Relaxed surfaces of BaSn3O4 (P-62c)

Miller indices refer to the conventional cell with roughly a = 7.8 Å, c = 6.2 Å. A slab's termination, or an adsorbate's site, needn't be the most stable one. Unless it was free, the lattice is the bulk crystal's, which may come from another functional.

A (11-20) slab (6 Ba, 24 O and 18 Sn atoms), relaxed in r2SCAN with the first 16 atoms held:
48
Lattice="6.0685 0 0 0 13.3491 0 0 0 25.4669" pbc="T T F"
Sn 1.517 5.443 11.754
Sn 4.551 7.906 11.754
Sn 4.551 1.082 11.906
Sn 1.517 12.268 11.906
O 0 4.116 12.236
O 3.034 4.116 12.236
O 0 9.233 12.236
O 3.034 9.233 12.236
O 0 0 12.814
O 3.034 0 12.814
Sn 4.551 4.362 13.627
Sn 1.517 8.987 13.627
Ba 1.517 2.225 13.713
O 4.551 2.225 13.713
O 1.517 11.124 13.713
Ba 4.551 11.124 13.713
Sn 1.517 5.522 7.936
Sn 4.551 7.828 7.936
Sn 4.551 1.216 8.385
Sn 1.517 12.133 8.385
O 3.133 2.617 8.594
O 5.969 2.617 8.594
O 0.099 10.732 8.594
O 2.935 10.732 8.594
O 0 6.675 8.79
O 3.034 6.675 8.79
Sn 1.517 2.397 9.832
Ba 4.551 4.579 9.837
Ba 1.517 8.77 9.837
Sn 4.551 10.952 9.832
O 1.517 4.513 9.86
O 4.551 8.836 9.86
Sn 4.551 1.217 15.604
Sn 1.517 12.132 15.604
Sn 1.517 5.497 15.759
Sn 4.551 7.852 15.759
O 3.07 2.556 16.127
O 6.032 2.556 16.127
O 0.036 10.794 16.127
O 2.998 10.794 16.127
O 0 6.675 16.581
O 3.034 6.675 16.581
Ba 4.551 4.59 17.363
Ba 1.517 8.759 17.363
Sn 1.517 2.396 17.521
Sn 4.551 10.953 17.521
O 1.517 4.45 17.558
O 4.551 8.899 17.558

A (21-30) slab (10 Ba, 40 O and 30 Sn atoms), relaxed in r2SCAN with the first 32 atoms held:
80
Lattice="6.0685 0 0 0 20.3911 0 0 0 29.4837" pbc="T T F"
O 0 11.774 12.696
O 3.034 11.774 12.696
O 1.517 18.935 12.822
Ba 4.551 18.935 12.822
Sn 4.551 8.731 12.945
Sn 1.517 16.82 13.141
Sn 1.517 6.607 13.354
Sn 4.551 2.295 14.029
O 0 7.841 14.041
O 3.034 7.841 14.041
Sn 4.551 12.278 14.015
O 0 3.689 14.252
O 3.034 3.689 14.252
Ba 1.517 10.196 14.504
O 4.551 10.196 14.504
Sn 1.517 20.268 14.494
O 0 19.056 15.219
O 3.034 19.056 15.219
O 1.517 5.826 15.345
Ba 4.551 5.826 15.345
Sn 4.551 16.014 15.468
Sn 1.517 3.711 15.664
Sn 1.517 13.89 15.877
Sn 4.551 19.56 16.538
Sn 4.551 9.578 16.552
O 0 15.123 16.564
O 3.034 15.123 16.564
O 0 10.972 16.775
O 3.034 10.972 16.775
Sn 1.517 7.16 17.017
Ba 1.517 17.478 17.027
O 4.551 17.478 17.027
Sn 4.551 14.782 7.859
Sn 1.517 12.495 8.236
O 0.023 13.795 8.875
O 3.011 13.795 8.875
O 3.137 9.691 9.425
O 5.966 9.691 9.425
O 4.551 16.13 9.406
Sn 4.551 8.274 9.522
Ba 1.517 16.082 9.553
Sn 1.517 5.805 9.902
Sn 4.551 1.451 10.339
O 1.517 11.808 10.296
Ba 4.551 11.865 10.254
O 0.101 4.466 10.385
O 2.934 4.466 10.385
Sn 1.517 9.722 10.676
Sn 1.517 19.624 10.802
O 3.037 0.491 11.413
O 6.066 0.491 11.413
Sn 4.551 15.468 11.362
Sn 4.551 4.921 11.554
O 0.02 16.829 11.719
O 3.014 16.829 11.719
Ba 1.517 2.804 12.001
O 4.551 2.838 11.988
Sn 1.517 13.031 12.019
O 0.035 5.944 17.778
O 3 5.944 17.778
Ba 4.551 13.109 17.843
O 1.517 13.104 17.853
Sn 4.551 3.032 17.966
Sn 1.517 10.985 18.213
Sn 1.517 0.71 18.407
O 0 2.023 18.991
O 3.034 2.023 18.991
Sn 4.551 6.386 19.117
Sn 4.551 16.937 19.077
O 3.072 18.331 19.321
O 6.031 18.331 19.321
Ba 1.517 4.207 19.399
Sn 1.517 14.529 19.426
O 4.551 4.376 19.552
O 3.135 13.511 20.146
O 5.968 13.511 20.146
Ba 4.551 0.172 20.181
O 1.517 0.042 20.383
Sn 1.517 18.41 20.725
Sn 4.551 14.407 21.261
